Relaxed point defects in Zr2Fe3Re (R-3m)

Each is one defect in a periodic cell, named by the atoms that it adds and removes. Nearby atoms may have rearranged, and its site needn't be the most stable one. Unless it was free, the lattice is the bulk crystal's, which may come from another functional.

One Zr vacancy (Fe24Re8Zr15, net moment 0.8 μB), relaxed in r2SCAN:
47
Lattice="5.0775 -8.7945 0 -10.155 0 0 5.0775 -2.9315 -8.3191" pbc="T T T"
Re 5.077 -2.931 -8.317
Zr 0 -8.757 -7.792
Zr 5.077 -8.794 -7.799
Zr -2.507 -4.416 -7.792
Zr 2.507 -4.416 -7.792
Fe 1.266 -10.995 -6.25
Fe 8.889 -10.995 -6.25
Fe -2.535 -8.797 -6.235
Fe 2.535 -8.797 -6.235
Fe -3.809 -6.591 -6.235
Fe -1.267 -6.594 -6.233
Fe 1.267 -6.594 -6.233
Fe 3.809 -6.591 -6.235
Fe 0 -4.4 -6.233
Fe 5.077 -4.393 -6.25
Fe -1.273 -2.2 -6.235
Fe 1.273 -2.2 -6.235
Zr 5.077 -8.794 -4.685
Zr 0 -8.949 -4.624
Zr -2.673 -4.32 -4.624
Zr 2.673 -4.32 -4.624
Re 0 -5.863 -4.173
Re 2.551 -10.253 -4.145
Re 7.604 -10.253 -4.145
Re 5.077 -5.878 -4.145
Zr -2.531 -7.324 -3.648
Zr 2.531 -7.324 -3.648
Zr 0 -2.94 -3.648
Fe -1.278 -9.517 -2.084
Fe 1.278 -9.517 -2.084
Fe -5.077 -7.331 -2.066
Fe 0 -7.328 -2.091
Fe -3.803 -5.143 -2.084
Fe -1.269 -5.131 -2.091
Fe 1.269 -5.131 -2.091
Fe 3.803 -5.143 -2.084
Fe -2.526 -2.929 -2.084
Fe 2.526 -2.929 -2.084
Fe -8.887 -0.732 -2.066
Fe -1.268 -0.732 -2.066
Zr -5.077 -2.931 -0.764
Zr -2.53 -7.324 -0.514
Zr 2.53 -7.324 -0.514
Zr 0 -2.941 -0.514
Re 0 -8.788 -0.005
Re -2.533 -4.401 -0.005
Re 2.533 -4.401 -0.005

One Re vacancy (Fe24Re7Zr16), relaxed in r2SCAN:
47
Lattice="5.0775 -8.7945 0 -10.155 0 0 5.0775 -2.9315 -8.3191" pbc="T T T"
Zr 0 -8.799 -7.804
Zr 5.077 -8.794 -7.774
Zr -2.543 -4.395 -7.804
Zr 2.543 -4.395 -7.804
Fe 1.237 -11.012 -6.313
Fe 8.918 -11.012 -6.313
Fe 5.077 -4.36 -6.313
Fe -2.531 -8.808 -6.234
Fe 2.531 -8.808 -6.234
Fe -3.816 -6.582 -6.234
Fe -1.272 -6.597 -6.246
Fe 1.272 -6.597 -6.246
Fe 3.816 -6.582 -6.234
Fe 0 -4.395 -6.246
Fe -1.285 -2.199 -6.234
Fe 1.285 -2.199 -6.234
Zr 0 -8.787 -4.69
Zr -2.532 -4.401 -4.69
Zr 2.532 -4.401 -4.69
Zr 5.077 -8.794 -4.633
Re 0 -5.863 -4.16
Re 5.077 -5.864 -4.159
Re -2.538 -1.465 -4.159
Re 2.538 -1.465 -4.159
Zr -5.077 -2.931 -3.686
Zr -2.532 -7.325 -3.629
Zr 2.532 -7.325 -3.629
Zr 0 -2.939 -3.629
Fe -1.285 -9.527 -2.085
Fe 1.285 -9.527 -2.085
Fe 0 -7.331 -2.073
Fe -3.816 -5.144 -2.085
Fe -1.272 -5.129 -2.073
Fe 1.272 -5.129 -2.073
Fe 3.816 -5.144 -2.085
Fe -2.531 -2.918 -2.085
Fe 2.531 -2.918 -2.085
Fe -5.077 -7.366 -2.006
Fe -8.918 -0.714 -2.006
Fe -1.237 -0.714 -2.006
Zr -2.543 -7.331 -0.516
Zr 2.543 -7.331 -0.516
Zr -5.077 -2.931 -0.545
Zr 0 -2.927 -0.516
Re -2.538 -4.398 0
Re 2.538 -4.398 0
Re -5.077 0.001 0

One Fe vacancy (Fe23Re8Zr16, net moment 2.8 μB), relaxed in r2SCAN:
47
Lattice="5.0775 -8.7945 0 -10.155 0 0 5.0775 -2.9315 -8.3191" pbc="T T T"
Zr 0.003 -8.796 -7.802
Zr 5.074 -8.796 -7.802
Zr -2.539 -4.386 -7.807
Zr 2.539 -4.393 -7.775
Fe 1.272 -10.987 -6.24
Fe 3.805 -10.987 -6.24
Fe 2.539 -8.794 -6.239
Fe 7.616 -8.794 -6.239
Fe -3.81 -6.591 -6.238
Fe -1.267 -6.591 -6.238
Fe 1.272 -6.602 -6.239
Fe 3.805 -6.602 -6.239
Fe 0 -4.397 -6.239
Fe 5.077 -4.397 -6.239
Fe 1.267 -2.204 -6.24
Fe 3.81 -2.204 -6.24
Zr 0.003 -8.793 -4.677
Zr 5.074 -8.793 -4.677
Zr -2.539 -4.401 -4.704
Zr 2.539 -4.408 -4.672
Re 2.539 -1.47 -4.16
Re -5.072 -5.854 -4.146
Re -0.005 -5.854 -4.146
Re -2.539 -1.494 -4.125
Zr -5.087 -2.928 -3.653
Zr 0.01 -2.928 -3.653
Zr -2.539 -7.317 -3.633
Zr 2.539 -7.341 -3.636
Fe -1.264 -9.525 -2.083
Fe 6.341 -9.525 -2.083
Fe 0 -7.329 -2.08
Fe 5.077 -7.329 -2.08
Fe -6.341 -5.133 -2.077
Fe -3.79 -5.111 -2.05
Fe -1.288 -5.111 -2.05
Fe 1.264 -5.133 -2.077
Fe 2.539 -2.931 -2.08
Fe -3.79 -0.752 -2.109
Fe -1.288 -0.752 -2.109
Zr -2.539 -7.316 -0.523
Zr 2.539 -7.34 -0.527
Zr -5.087 -2.935 -0.506
Zr 0.01 -2.935 -0.506
Re -7.616 -4.393 0
Re -2.539 -4.369 -0.034
Re -5.072 -0.009 -0.013
Re -0.005 -0.009 -0.013
